Relaxed structures from a DFT study of Zn on Al's site at the inversion domain boundary of the type IDB* on (10-10) in AlN (P63mc)

They can include metastable forms and reference structures, such as a clean host or a free molecule. Learned potentials proposed many of the starting structures, and made any amorphous part.

A guest at one site (Al167N168Zn, charge -1), relaxed in r2SCAN:
336
Lattice="9.3213 0 0 0 9.9579 0 0 0 37.7299" pbc="T T T"
N 6.214 3.044 0.858
N 3.116 3.053 0.855
N 9.311 3.053 0.855
Al 3.109 4.943 0.866
Al 6.214 4.944 0.871
Al 9.319 4.943 0.866
N 3.108 8.021 0.856
N 6.214 8.023 0.859
N 9.32 8.021 0.856
Al 0.008 9.927 0.864
Al 3.099 9.927 0.864
Al 6.214 9.924 0.871
N 1.553 0.595 1.64
N 1.553 5.519 1.741
N 4.661 0.553 1.755
N 7.766 0.553 1.755
Al 1.553 2.449 1.76
Al 4.658 2.452 1.764
Al 7.769 2.452 1.764
N 4.662 5.538 1.758
N 7.766 5.538 1.758
Al 1.553 7.425 1.767
Al 4.657 7.438 1.765
Al 7.771 7.438 1.765
N 4.667 3.052 3.55
N 7.76 3.052 3.55
N 1.553 3.057 3.555
Al 4.663 4.943 3.559
Al 7.765 4.943 3.559
Al 1.553 4.963 3.558
N 1.553 7.88 3.555
N 4.661 8.019 3.555
N 7.767 8.019 3.555
Zn 1.553 9.907 3.556
Al 4.652 9.928 3.566
Al 7.776 9.928 3.566
Al 3.108 2.444 4.446
Al 6.214 2.44 4.44
Al 9.32 2.444 4.446
Al 0.004 7.42 4.443
Al 3.102 7.42 4.443
Al 6.214 7.434 4.443
N 6.214 0.548 4.452
N 3.2 0.593 4.513
N 9.228 0.593 4.513
N 3.121 5.516 4.464
N 6.214 5.536 4.457
N 9.307 5.516 4.464
N 6.214 3.043 6.248
Al 6.214 4.935 6.25
N 6.214 8.027 6.248
Al 3.113 9.921 6.244
Al 6.214 9.92 6.248
Al 9.314 9.921 6.244
N 0 3.054 6.261
N 3.107 3.054 6.261
Al 3.109 4.935 6.254
Al 9.319 4.935 6.254
N 3.109 8.024 6.25
N 9.318 8.024 6.25
N 1.553 0.535 7.13
N 4.668 0.532 7.146
N 7.76 0.532 7.146
Al 4.658 2.45 7.108
Al 7.769 2.45 7.108
Al 1.553 2.455 7.107
N 1.553 5.525 7.124
N 4.664 5.521 7.127
N 7.764 5.521 7.127
Al 1.553 7.446 7.103
Al 4.66 7.443 7.108
Al 7.768 7.443 7.108
Al 1.553 0.637 8.994
Al 4.663 0.639 9.004
Al 7.764 0.639 9.004
N 1.553 2.557 9.003
N 4.661 2.56 9.005
N 7.766 2.56 9.005
Al 1.553 5.621 8.991
Al 4.661 5.618 8.994
Al 7.766 5.618 8.994
N 1.553 7.54 9.001
N 4.661 7.538 9.003
N 7.767 7.538 9.003
N 0 0.054 9.88
N 3.107 0.054 9.88
N 6.214 0.053 9.888
Al 0 3.143 9.852
Al 3.106 3.143 9.852
Al 6.214 3.144 9.855
N 0 5.034 9.874
N 3.106 5.034 9.874
N 6.214 5.034 9.877
Al 0 8.123 9.853
Al 3.107 8.123 9.853
Al 6.214 8.123 9.856
Al 0 0.656 11.662
Al 3.106 0.656 11.662
Al 6.214 0.656 11.667
N 0 2.553 11.667
N 3.107 2.553 11.667
N 6.214 2.553 11.669
Al 0 5.634 11.659
Al 3.106 5.634 11.659
Al 6.214 5.634 11.661
N 0 7.531 11.666
N 3.107 7.531 11.666
N 6.214 7.531 11.669
N 1.553 0.064 12.565
N 4.659 0.064 12.566
N 7.768 0.064 12.566
Al 1.553 3.142 12.55
Al 4.66 3.142 12.551
Al 7.768 3.142 12.551
N 1.553 5.043 12.562
N 4.66 5.043 12.562
N 7.768 5.043 12.562
Al 1.553 8.121 12.55
Al 4.66 8.121 12.551
Al 7.768 8.121 12.551
Al 1.553 0.655 14.349
Al 4.66 0.655 14.35
Al 7.768 0.655 14.35
Al 1.553 5.634 14.347
Al 4.66 5.634 14.347
Al 7.768 5.634 14.347
N 1.553 2.555 14.356
N 4.66 2.555 14.357
N 7.768 2.555 14.357
N 1.553 7.533 14.356
N 4.66 7.533 14.356
N 7.768 7.533 14.356
Al 0 3.144 15.244
Al 3.107 3.144 15.244
Al 6.214 3.144 15.244
Al 0 8.123 15.244
Al 3.107 8.123 15.244
Al 6.214 8.123 15.244
N 0 0.065 15.253
N 3.106 0.065 15.253
N 6.214 0.065 15.253
N 0 5.044 15.251
N 3.107 5.044 15.251
N 6.214 5.044 15.251
Al 0 0.655 17.04
Al 3.107 0.655 17.04
Al 6.214 0.655 17.039
N 0 2.555 17.045
N 3.107 2.555 17.045
N 6.214 2.555 17.045
Al 0 5.634 17.039
Al 3.107 5.634 17.039
Al 6.214 5.634 17.038
N 0 7.534 17.045
N 3.107 7.534 17.045
N 6.214 7.534 17.044
N 1.553 0.065 17.941
N 4.66 0.065 17.941
N 7.767 0.065 17.941
Al 1.553 3.145 17.936
Al 4.66 3.145 17.936
Al 7.767 3.145 17.936
N 1.553 5.044 17.94
N 4.66 5.044 17.94
N 7.767 5.044 17.94
Al 1.553 8.123 17.936
Al 4.66 8.123 17.936
Al 7.767 8.123 17.935
Al 1.553 0.654 19.731
Al 4.66 0.654 19.731
Al 7.767 0.654 19.731
N 1.553 2.554 19.733
N 4.66 2.554 19.733
N 7.767 2.554 19.733
Al 1.553 5.633 19.73
Al 4.66 5.633 19.73
Al 7.767 5.633 19.73
N 1.553 7.533 19.733
N 4.66 7.533 19.733
N 7.767 7.533 19.733
N 0 0.065 20.629
N 3.107 0.065 20.629
N 6.214 0.065 20.629
Al 0 3.144 20.626
Al 3.107 3.144 20.626
Al 6.214 3.144 20.626
N 0 5.044 20.629
N 3.107 5.044 20.629
N 6.214 5.044 20.629
Al 0 8.123 20.626
Al 3.107 8.123 20.626
Al 6.214 8.123 20.626
Al 0 0.651 22.423
Al 3.107 0.651 22.423
Al 6.214 0.651 22.423
N 0 2.553 22.421
N 3.107 2.553 22.421
N 6.214 2.553 22.421
Al 0 5.63 22.423
Al 3.107 5.63 22.423
Al 6.214 5.63 22.423
N 0 7.532 22.421
N 3.107 7.532 22.421
N 6.214 7.532 22.421
N 1.553 0.063 23.317
N 4.66 0.063 23.317
N 7.767 0.063 23.317
Al 1.553 3.144 23.313
Al 4.66 3.144 23.313
Al 7.767 3.144 23.313
N 1.553 5.042 23.317
N 4.66 5.041 23.317
N 7.767 5.041 23.317
Al 1.553 8.123 23.313
Al 4.66 8.123 23.313
Al 7.767 8.123 23.313
Al 1.553 0.653 25.12
Al 4.66 0.653 25.12
Al 7.767 0.653 25.12
N 1.553 2.543 25.107
N 4.66 2.543 25.107
N 7.767 2.543 25.107
Al 1.553 5.631 25.12
Al 4.66 5.631 25.12
Al 7.767 5.631 25.12
N 1.553 7.522 25.106
N 4.66 7.522 25.107
N 7.767 7.522 25.107
N 0 0.068 25.98
N 3.107 0.068 25.98
N 6.214 0.068 25.98
Al 0 3.127 25.979
Al 3.107 3.127 25.979
Al 6.214 3.127 25.979
N 0 5.047 25.981
N 3.107 5.047 25.981
N 6.214 5.047 25.981
Al 0 8.106 25.978
Al 3.107 8.106 25.978
Al 6.214 8.106 25.978
N 0 3.027 27.854
N 3.107 3.027 27.854
N 6.214 3.026 27.854
Al 0 4.947 27.866
Al 3.107 4.947 27.866
Al 6.214 4.947 27.866
N 0 8.005 27.853
N 3.107 8.005 27.853
N 6.214 8.005 27.854
Al 0 9.926 27.865
Al 3.107 9.926 27.865
Al 6.214 9.926 27.865
N 1.553 0.554 28.727
N 4.66 0.554 28.726
N 7.768 0.554 28.726
Al 1.553 2.444 28.724
Al 4.66 2.444 28.724
Al 7.768 2.444 28.724
N 1.553 5.533 28.728
N 4.66 5.533 28.728
N 7.768 5.533 28.728
Al 1.553 7.423 28.724
Al 4.66 7.423 28.724
Al 7.768 7.423 28.724
N 1.553 3.036 30.517
N 4.66 3.036 30.517
N 7.768 3.036 30.517
Al 1.553 4.934 30.532
Al 4.66 4.933 30.531
Al 7.768 4.933 30.531
N 1.553 8.015 30.517
N 4.66 8.015 30.516
N 7.768 8.015 30.516
Al 1.553 9.913 30.531
Al 4.66 9.912 30.53
Al 7.768 9.912 30.53
N 0 0.548 31.412
N 3.107 0.548 31.412
N 6.214 0.548 31.409
Al 0 2.449 31.422
Al 3.107 2.449 31.422
Al 6.214 2.449 31.42
N 0 5.527 31.414
N 3.107 5.527 31.414
N 6.214 5.526 31.412
Al 0 7.428 31.421
Al 3.107 7.428 31.421
Al 6.214 7.427 31.42
N 0 3.038 33.207
N 3.107 3.038 33.207
N 6.214 3.039 33.205
Al 0 4.938 33.219
Al 3.107 4.938 33.219
Al 6.214 4.937 33.217
N 0 8.017 33.206
N 3.107 8.017 33.206
N 6.214 8.016 33.204
Al 0 9.917 33.218
Al 3.107 9.917 33.218
Al 6.214 9.916 33.213
N 1.553 0.55 34.1
N 4.663 0.549 34.096
N 7.765 0.549 34.096
Al 1.553 2.449 34.116
Al 4.661 2.449 34.114
Al 7.767 2.449 34.114
N 1.553 5.529 34.103
N 4.661 5.528 34.102
N 7.767 5.528 34.102
Al 1.553 7.429 34.115
Al 4.661 7.428 34.113
Al 7.767 7.428 34.113
N 1.553 3.04 35.899
N 4.662 3.042 35.895
N 7.766 3.042 35.895
Al 1.553 4.94 35.911
Al 4.661 4.941 35.909
Al 7.767 4.941 35.908
N 1.553 8.021 35.896
N 4.663 8.018 35.894
N 7.765 8.018 35.894
Al 1.553 9.923 35.91
Al 4.664 9.919 35.902
Al 7.764 9.919 35.902
N 3.118 0.551 36.775
N 6.214 0.552 36.791
N 9.31 0.551 36.775
Al 3.108 2.448 36.808
Al 9.319 2.448 36.808
Al 6.214 2.452 36.805
N 3.108 5.534 36.79
N 6.214 5.531 36.795
N 9.319 5.534 36.79
Al -0.001 7.434 36.806
Al 3.107 7.434 36.806
Al 6.214 7.432 36.806

A guest at one site (Al167N168Zn, charge -1), relaxed in r2SCAN:
336
Lattice="9.3213 0 0 0 9.9579 0 0 0 37.7299" pbc="T T T"
N -0.001 3.06 0.864
N 3.113 3.056 0.859
N 6.207 3.056 0.859
Al 3.109 4.946 0.867
Al 6.211 4.946 0.867
Al -0.001 4.965 0.866
N -0.001 7.883 0.864
N 3.107 8.023 0.865
N 6.213 8.023 0.865
Zn -0.001 9.909 0.864
Al 3.098 9.93 0.874
Al 6.222 9.93 0.874
N 1.646 0.597 1.822
N 4.66 0.552 1.761
N 7.674 0.597 1.822
Al 4.66 2.446 1.754
Al 1.554 2.451 1.761
Al 7.766 2.451 1.761
N 1.567 5.521 1.773
N 4.66 5.541 1.767
N 7.753 5.521 1.774
Al 1.548 7.427 1.757
Al 4.66 7.441 1.758
Al 7.772 7.427 1.757
Al 1.559 9.93 3.55
Al 7.761 9.929 3.55
N 4.66 3.042 3.559
N 1.553 3.053 3.572
N 7.767 3.053 3.572
Al 1.555 4.944 3.558
Al 4.66 4.944 3.554
Al 7.765 4.944 3.558
N 1.556 8.021 3.564
N 4.66 8.025 3.562
N 7.764 8.021 3.564
Al 4.66 9.93 3.553
Al -0.001 2.447 4.441
Al 3.104 2.444 4.442
Al 6.216 2.444 4.442
Al -0.001 7.434 4.438
Al 3.106 7.432 4.443
Al 6.214 7.432 4.443
N -0.001 0.551 4.465
N 3.114 0.55 4.48
N 6.206 0.55 4.48
N -0.001 5.536 4.461
N 3.11 5.534 4.463
N 6.21 5.534 4.463
Al -0.001 4.936 6.247
Al 3.107 4.935 6.25
Al 6.213 4.935 6.25
Al -0.001 9.915 6.248
N -0.001 3.046 6.255
N 3.108 3.046 6.254
N 6.212 3.046 6.254
N -0.001 8.025 6.253
N 3.107 8.023 6.255
N 6.213 8.023 6.255
Al 3.109 9.914 6.257
Al 6.211 9.914 6.257
N 1.552 0.537 7.13
N 4.66 0.536 7.138
N 7.767 0.537 7.13
Al 1.553 2.457 7.108
Al 4.66 2.456 7.111
Al 7.767 2.457 7.108
N 1.553 5.517 7.126
N 4.66 5.516 7.129
N 7.767 5.517 7.126
Al 1.552 7.438 7.108
Al 4.66 7.436 7.111
Al 7.768 7.438 7.108
Al 1.553 0.637 8.997
Al 4.66 0.638 9.002
Al 7.767 0.637 8.997
N 1.553 2.557 9.002
N 4.66 2.558 9.004
N 7.767 2.557 9.002
Al 1.553 5.616 8.995
Al 4.66 5.615 8.997
Al 7.767 5.616 8.995
N 1.553 7.535 9.001
N 4.66 7.535 9.003
N 7.767 7.535 9.001
N -0.001 0.052 9.877
N 3.106 0.052 9.878
N 6.214 0.052 9.878
Al -0.001 3.141 9.854
Al 3.106 3.141 9.855
Al 6.214 3.141 9.855
N -0.001 5.031 9.875
N 3.106 5.031 9.875
N 6.214 5.031 9.875
Al -0.001 8.12 9.854
Al 3.106 8.12 9.855
Al 6.214 8.12 9.855
Al -0.001 0.653 11.662
Al 3.106 0.653 11.663
Al 6.214 0.653 11.663
N -0.001 2.551 11.665
N 3.106 2.551 11.666
N 6.214 2.551 11.666
Al -0.001 5.632 11.661
Al 3.106 5.632 11.662
Al 6.214 5.632 11.662
N -0.001 7.529 11.665
N 3.106 7.529 11.666
N 6.214 7.529 11.666
N 1.553 0.062 12.562
N 4.66 0.062 12.562
N 7.767 0.062 12.562
Al 1.553 3.14 12.552
Al 4.66 3.139 12.552
Al 7.767 3.14 12.552
N 1.553 5.041 12.561
N 4.66 5.041 12.561
N 7.767 5.041 12.561
Al 1.553 8.118 12.552
Al 4.66 8.118 12.552
Al 7.767 8.118 12.552
Al 1.553 0.653 14.349
Al 4.66 0.653 14.349
Al 7.767 0.653 14.349
Al 1.553 5.632 14.349
Al 4.66 5.632 14.348
Al 7.767 5.632 14.349
N 1.553 2.552 14.354
N 4.66 2.552 14.354
N 7.767 2.552 14.354
N 1.553 7.531 14.354
N 4.66 7.531 14.354
N 7.767 7.531 14.354
Al -0.001 3.142 15.245
Al 3.106 3.142 15.245
Al 6.214 3.142 15.245
N -0.001 5.042 15.25
N 3.106 5.042 15.25
N 6.214 5.042 15.25
Al -0.001 8.121 15.245
Al 3.106 8.121 15.245
Al 6.214 8.121 15.245
N -0.001 0.063 15.25
N 3.106 0.063 15.25
N 6.214 0.063 15.25
Al -0.001 0.653 17.04
Al 3.106 0.653 17.04
Al 6.214 0.653 17.04
N -0.001 2.553 17.043
N 3.106 2.553 17.042
N 6.214 2.553 17.042
Al -0.001 5.632 17.04
Al 3.106 5.632 17.039
Al 6.214 5.632 17.039
N -0.001 7.532 17.042
N 3.106 7.532 17.042
N 6.214 7.532 17.042
N 1.553 0.063 17.939
N 4.66 0.063 17.938
N 7.767 0.063 17.939
Al 1.553 3.143 17.936
Al 4.66 3.142 17.936
Al 7.767 3.143 17.936
N 1.553 5.042 17.938
N 4.66 5.042 17.938
N 7.767 5.042 17.938
Al 1.553 8.121 17.936
Al 4.66 8.121 17.936
Al 7.767 8.121 17.936
Al 1.553 0.652 19.731
Al 4.66 0.652 19.731
Al 7.767 0.652 19.731
N 1.553 2.553 19.731
N 4.66 2.553 19.731
N 7.767 2.553 19.731
Al 1.553 5.631 19.731
Al 4.66 5.631 19.731
Al 7.767 5.631 19.731
N 1.553 7.531 19.731
N 4.66 7.531 19.731
N 7.767 7.531 19.731
N -0.001 0.063 20.627
N 3.106 0.063 20.627
N 6.214 0.063 20.627
Al -0.001 3.142 20.627
Al 3.106 3.142 20.627
Al 6.214 3.142 20.627
N -0.001 5.042 20.627
N 3.106 5.042 20.627
N 6.214 5.042 20.627
Al -0.001 8.121 20.627
Al 3.106 8.121 20.627
Al 6.214 8.121 20.627
Al -0.001 0.65 22.424
Al 3.106 0.65 22.424
Al 6.214 0.65 22.424
N -0.001 2.551 22.419
N 3.106 2.551 22.419
N 6.214 2.551 22.419
Al -0.001 5.629 22.424
Al 3.106 5.629 22.424
Al 6.214 5.629 22.424
N -0.001 7.53 22.419
N 3.106 7.53 22.419
N 6.214 7.53 22.419
N 1.553 0.061 23.315
N 4.66 0.061 23.315
N 7.767 0.061 23.315
Al 1.553 3.142 23.314
Al 4.66 3.142 23.314
Al 7.767 3.142 23.314
N 1.553 5.04 23.315
N 4.66 5.04 23.315
N 7.767 5.04 23.315
Al 1.553 8.121 23.314
Al 4.66 8.121 23.314
Al 7.767 8.121 23.314
Al 1.553 0.651 25.121
Al 4.66 0.651 25.121
Al 7.767 0.651 25.121
N 1.553 2.541 25.105
N 4.66 2.541 25.105
N 7.767 2.541 25.105
Al 1.553 5.63 25.121
Al 4.66 5.63 25.121
Al 7.767 5.63 25.121
N 1.553 7.52 25.105
N 4.66 7.52 25.105
N 7.767 7.52 25.105
N -0.001 0.067 25.978
N 3.106 0.067 25.978
N 6.214 0.067 25.978
Al -0.001 3.126 25.98
Al 3.106 3.126 25.98
Al 6.214 3.126 25.98
N -0.001 5.046 25.979
N 3.106 5.046 25.979
N 6.214 5.046 25.979
Al -0.001 8.105 25.979
Al 3.106 8.104 25.979
Al 6.214 8.104 25.979
N -0.001 3.026 27.853
N 3.106 3.026 27.852
N 6.214 3.026 27.852
Al -0.001 4.947 27.867
Al 3.106 4.946 27.866
Al 6.214 4.946 27.866
N -0.001 8.005 27.852
N 3.106 8.005 27.851
N 6.214 8.005 27.851
Al -0.001 9.926 27.866
Al 3.106 9.926 27.865
Al 6.214 9.926 27.865
N 1.553 0.554 28.725
N 4.66 0.554 28.721
N 7.767 0.554 28.725
Al 1.553 2.444 28.726
Al 4.66 2.444 28.725
Al 7.767 2.444 28.726
N 1.553 5.533 28.726
N 4.66 5.533 28.725
N 7.767 5.533 28.726
Al 1.553 7.423 28.726
Al 4.66 7.422 28.724
Al 7.767 7.423 28.726
N 1.553 3.038 30.516
N 4.66 3.038 30.514
N 7.767 3.038 30.516
Al 1.553 4.935 30.533
Al 4.66 4.935 30.532
Al 7.767 4.935 30.533
N 1.553 8.017 30.515
N 4.66 8.016 30.513
N 7.767 8.017 30.515
Al 1.553 9.915 30.532
Al 4.66 9.914 30.527
Al 7.767 9.915 30.532
N 3.109 0.55 31.406
N 6.211 0.55 31.406
N -0.001 0.55 31.409
Al -0.001 2.451 31.425
Al 3.107 2.451 31.422
Al 6.213 2.451 31.422
N -0.001 5.529 31.413
N 3.107 5.529 31.411
N 6.213 5.529 31.411
Al -0.001 7.431 31.424
Al 3.107 7.43 31.421
Al 6.213 7.43 31.421
N -0.001 3.042 33.208
N 3.108 3.043 33.204
N 6.212 3.043 33.204
Al -0.001 4.941 33.221
Al 3.107 4.942 33.219
Al 6.213 4.942 33.219
N -0.001 8.023 33.205
N 3.109 8.02 33.203
N 6.211 8.02 33.203
Al -0.001 9.924 33.221
Al 3.11 9.92 33.213
Al 6.21 9.92 33.213
N 1.564 0.553 34.084
N 4.66 0.554 34.101
N 7.756 0.553 34.084
Al 1.555 2.45 34.117
Al 7.765 2.45 34.117
Al 4.66 2.454 34.115
N 1.555 5.536 34.099
N 4.66 5.533 34.104
N 7.765 5.536 34.099
Al 1.553 7.436 34.115
Al 4.66 7.433 34.116
Al 7.767 7.436 34.115
N 4.66 3.047 35.897
N 1.563 3.055 35.894
N 7.757 3.055 35.894
Al 1.555 4.945 35.905
Al 4.66 4.946 35.911
Al 7.765 4.945 35.905
N 1.554 8.023 35.895
N 4.66 8.025 35.898
N 7.766 8.023 35.895
Al 1.545 9.93 35.903
Al 4.66 9.926 35.91
Al 7.775 9.93 35.903
N -0.001 0.598 36.679
N 3.108 0.556 36.794
N 6.213 0.556 36.794
Al -0.001 2.452 36.8
Al 3.105 2.455 36.804
Al 6.215 2.455 36.804
N -0.001 5.522 36.78
N 3.108 5.541 36.798
N 6.212 5.541 36.798
Al -0.001 7.428 36.807
Al 3.103 7.442 36.805
Al 6.217 7.442 36.805

A guest at one site (Al167N168Zn, charge -1), relaxed in r2SCAN:
336
Lattice="9.3213 0 0 0 9.9579 0 0 0 37.7299" pbc="T T T"
N 0 3.04 0.863
N 3.107 3.04 0.863
N 6.214 3.04 0.863
Al 0 4.94 0.866
Al 3.107 4.94 0.866
Al 6.214 4.94 0.866
N 0 8.019 0.863
N 3.107 8.019 0.863
N 6.214 8.019 0.863
Al 0 9.919 0.866
Al 3.107 9.919 0.866
Al 6.214 9.919 0.866
N 1.553 0.551 1.758
N 4.661 0.551 1.759
N 7.768 0.551 1.758
Al 1.553 2.451 1.762
Al 4.661 2.451 1.762
Al 7.768 2.451 1.762
N 1.554 5.53 1.759
N 4.661 5.53 1.759
N 7.768 5.53 1.759
Al 1.554 7.43 1.762
Al 4.661 7.43 1.762
Al 7.768 7.43 1.762
N 1.553 3.042 3.551
N 4.661 3.042 3.551
N 7.768 3.042 3.551
Al 1.553 4.943 3.559
Al 4.661 4.943 3.559
Al 7.768 4.943 3.559
N 1.553 8.021 3.552
N 4.661 8.021 3.552
N 7.768 8.021 3.552
Al 1.553 9.922 3.559
Al 4.661 9.922 3.559
Al 7.768 9.922 3.559
N 0 0.553 4.447
N 3.107 0.553 4.446
N 6.215 0.553 4.446
Al 0 2.45 4.449
Al 3.107 2.45 4.449
Al 6.214 2.45 4.449
N 0 5.532 4.448
N 3.107 5.532 4.447
N 6.214 5.532 4.447
Al 0 7.429 4.45
Al 3.107 7.429 4.449
Al 6.214 7.429 4.449
N 0 3.052 6.237
N 3.107 3.052 6.236
N 6.215 3.052 6.236
N 0 8.03 6.238
N 3.107 8.03 6.237
N 6.215 8.03 6.237
Al 0 4.941 6.257
Al 3.107 4.942 6.256
Al 6.215 4.942 6.256
Al 0 9.92 6.256
Al 3.107 9.921 6.255
Al 6.215 9.921 6.255
N 1.554 0.547 7.11
N 4.661 0.548 7.106
N 7.768 0.547 7.11
Al 1.554 2.467 7.115
Al 4.661 2.468 7.112
Al 7.768 2.467 7.115
N 1.554 5.526 7.111
N 4.661 5.525 7.11
N 7.768 5.526 7.111
Al 1.553 7.446 7.116
Al 4.661 7.445 7.114
Al 7.768 7.446 7.116
Al 1.554 0.644 9.001
Al 4.661 0.645 8.996
Al 7.768 0.644 9.001
N 1.554 2.566 8.985
N 4.661 2.566 8.982
N 7.768 2.566 8.985
Al 1.553 5.624 9.002
Al 4.661 5.624 9.001
Al 7.768 5.624 9.002
N 1.553 7.544 8.986
N 4.661 7.544 8.984
N 7.768 7.544 8.986
N 0 0.057 9.855
N 3.11 0.058 9.852
N 6.211 0.058 9.852
Al 0 3.146 9.862
Al 3.108 3.147 9.86
Al 6.214 3.147 9.86
N 0 5.036 9.859
N 3.108 5.037 9.858
N 6.214 5.037 9.857
Al 0 8.126 9.863
Al 3.108 8.126 9.861
Al 6.214 8.126 9.861
N 0 2.55 11.649
N 3.11 2.553 11.647
N 6.212 2.553 11.647
N 3.108 7.529 11.648
N 6.213 7.529 11.648
Al 0 0.65 11.669
Al 3.111 0.655 11.661
Al 6.211 0.655 11.661
Al 0 5.633 11.669
Al 3.107 5.633 11.667
Al 6.214 5.633 11.667
N 0 7.53 11.652
N 1.565 0.061 12.528
N 4.661 0.06 12.544
N 7.757 0.061 12.528
N 1.555 5.036 12.543
N 4.661 5.038 12.548
N 7.766 5.036 12.543
Al 1.554 3.134 12.557
Al 4.661 3.137 12.558
Al 7.767 3.134 12.557
Al 1.555 8.121 12.56
Al 4.661 8.116 12.557
Al 7.766 8.121 12.56
Al 1.545 0.642 14.347
Al 7.776 0.642 14.347
N 1.555 2.548 14.338
N 4.661 2.546 14.342
N 7.766 2.548 14.338
Al 1.556 5.626 14.349
Al 7.766 5.626 14.35
N 1.563 7.516 14.338
N 4.661 7.524 14.341
N 7.758 7.516 14.338
Al 4.661 0.645 14.354
Al 4.661 5.625 14.355
N 0 0.014 15.123
N 3.108 0.057 15.238
N 6.213 0.057 15.238
Al 3.103 3.129 15.249
Al 6.218 3.129 15.249
N 0 5.049 15.224
N 3.108 5.029 15.241
N 6.213 5.029 15.241
Al 0 8.119 15.244
Al 3.105 8.115 15.248
Al 6.216 8.115 15.248
Al 0 3.142 15.251
Al 3.099 0.639 17.047
Al 6.222 0.639 17.047
Zn 0 0.661 17.037
N 3.108 2.547 17.038
N 6.213 2.547 17.038
N 0 2.687 17.037
Al 0 5.604 17.039
Al 3.11 5.624 17.04
Al 6.211 5.624 17.04
N 0 7.509 17.037
N 3.114 7.514 17.032
N 6.207 7.514 17.032
N 4.661 0.059 17.934
Al 1.549 3.142 17.931
Al 4.661 3.128 17.932
Al 7.772 3.142 17.931
N 1.568 5.048 17.946
N 4.661 5.029 17.94
N 7.754 5.048 17.946
Al 1.555 8.118 17.934
Al 4.661 8.123 17.927
Al 7.766 8.118 17.934
N 1.647 0.014 17.994
N 7.675 0.014 17.994
Al 1.56 0.64 19.721
Al 4.661 0.639 19.724
Al 7.761 0.64 19.721
N 1.556 2.547 19.737
N 4.661 2.543 19.735
N 7.765 2.547 19.737
Al 1.555 5.626 19.73
Al 4.661 5.626 19.725
Al 7.766 5.625 19.73
N 1.553 7.516 19.745
N 4.661 7.527 19.732
N 7.768 7.516 19.745
N 0 0.059 20.638
Al 0 3.131 20.616
Al 3.107 3.133 20.621
Al 6.214 3.133 20.621
N 0 5.032 20.634
N 3.111 5.034 20.636
N 6.211 5.034 20.636
Al 0 8.118 20.619
Al 3.105 8.122 20.62
Al 6.216 8.122 20.62
N 3.115 0.06 20.652
N 6.207 0.06 20.652
Al 0 0.648 22.416
Al 3.11 0.65 22.424
Al 6.211 0.65 22.424
N 0 2.55 22.429
N 3.108 2.552 22.431
N 6.213 2.552 22.431
Al 0 5.628 22.415
Al 3.108 5.628 22.417
Al 6.213 5.628 22.417
N 0 7.529 22.43
N 3.108 7.528 22.429
N 6.213 7.528 22.429
N 1.553 0.063 23.329
N 4.661 0.063 23.337
N 7.768 0.063 23.329
Al 1.553 3.144 23.306
Al 4.661 3.146 23.309
Al 7.768 3.144 23.306
N 1.553 5.042 23.325
N 4.661 5.042 23.327
N 7.768 5.042 23.325
Al 1.554 8.124 23.306
Al 4.661 8.125 23.308
Al 7.767 8.124 23.306
Al 1.553 0.658 25.115
Al 4.661 0.659 25.12
Al 7.768 0.658 25.115
N 1.553 2.548 25.116
N 4.661 2.549 25.118
N 7.768 2.548 25.116
Al 1.553 5.637 25.113
Al 4.661 5.637 25.115
Al 7.768 5.637 25.113
N 1.554 7.527 25.116
N 4.661 7.527 25.118
N 7.767 7.527 25.116
N 0 0.077 25.991
N 3.106 0.077 25.993
N 6.215 0.077 25.992
Al 0 3.135 25.973
Al 3.107 3.135 25.974
Al 6.215 3.135 25.974
N 0 5.056 25.989
N 3.107 5.056 25.989
N 6.215 5.056 25.989
Al 0 8.114 25.973
Al 3.107 8.114 25.974
Al 6.214 8.114 25.974
N 0 3.036 27.863
N 3.107 3.036 27.864
N 6.214 3.036 27.864
Al 0 4.956 27.86
Al 3.107 4.956 27.86
Al 6.214 4.956 27.86
N 0 8.015 27.863
N 3.107 8.015 27.864
N 6.214 8.015 27.864
Al 0 9.934 27.861
Al 3.107 9.934 27.862
Al 6.215 9.934 27.862
N 1.553 0.562 28.738
N 4.661 0.562 28.738
N 7.768 0.562 28.738
Al 1.553 2.452 28.719
Al 4.661 2.452 28.719
Al 7.768 2.452 28.719
N 1.553 5.541 28.737
N 4.661 5.54 28.737
N 7.768 5.54 28.737
Al 1.553 7.43 28.719
Al 4.661 7.43 28.719
Al 7.768 7.43 28.719
N 1.553 3.042 30.527
N 4.661 3.042 30.527
N 7.768 3.042 30.527
Al 1.553 4.939 30.526
Al 4.661 4.939 30.526
Al 7.768 4.939 30.526
N 1.553 8.021 30.527
N 4.661 8.021 30.527
N 7.768 8.021 30.527
Al 1.553 9.918 30.527
Al 4.661 9.918 30.527
Al 7.768 9.918 30.527
N 0 0.552 31.423
N 3.107 0.552 31.423
N 6.214 0.552 31.423
Al 0 2.453 31.416
Al 3.107 2.453 31.416
Al 6.214 2.453 31.416
N 0 5.531 31.423
N 3.107 5.531 31.423
N 6.214 5.531 31.423
Al 0 7.432 31.416
Al 3.107 7.432 31.416
Al 6.214 7.432 31.416
N 0 3.04 33.216
N 3.107 3.04 33.215
N 6.214 3.04 33.215
Al 0 4.94 33.213
Al 3.107 4.94 33.213
Al 6.214 4.94 33.213
N 0 8.019 33.216
N 3.107 8.019 33.216
N 6.214 8.019 33.216
Al 0 9.919 33.213
Al 3.107 9.919 33.213
Al 6.214 9.919 33.213
N 1.554 0.551 34.112
N 4.661 0.551 34.112
N 7.768 0.551 34.112
Al 1.554 2.451 34.109
Al 4.661 2.451 34.109
Al 7.768 2.451 34.109
N 1.554 5.53 34.111
N 4.661 5.53 34.111
N 7.768 5.53 34.111
Al 1.554 7.43 34.109
Al 4.661 7.43 34.109
Al 7.768 7.43 34.109
N 1.554 3.04 35.904
N 4.661 3.04 35.904
N 7.768 3.04 35.904
Al 1.554 4.94 35.904
Al 4.661 4.94 35.904
Al 7.768 4.94 35.904
N 1.554 8.019 35.904
N 4.661 8.019 35.904
N 7.768 8.019 35.904
Al 1.554 9.919 35.904
Al 4.661 9.919 35.904
Al 7.768 9.919 35.904
N 0 0.55 36.8
N 3.107 0.55 36.8
N 6.214 0.55 36.8
Al 0 2.45 36.801
Al 3.107 2.45 36.801
Al 6.214 2.45 36.801
N 0 5.529 36.8
N 3.107 5.529 36.8
N 6.214 5.529 36.8
Al 0 7.429 36.801
Al 3.107 7.429 36.801
Al 6.214 7.429 36.801
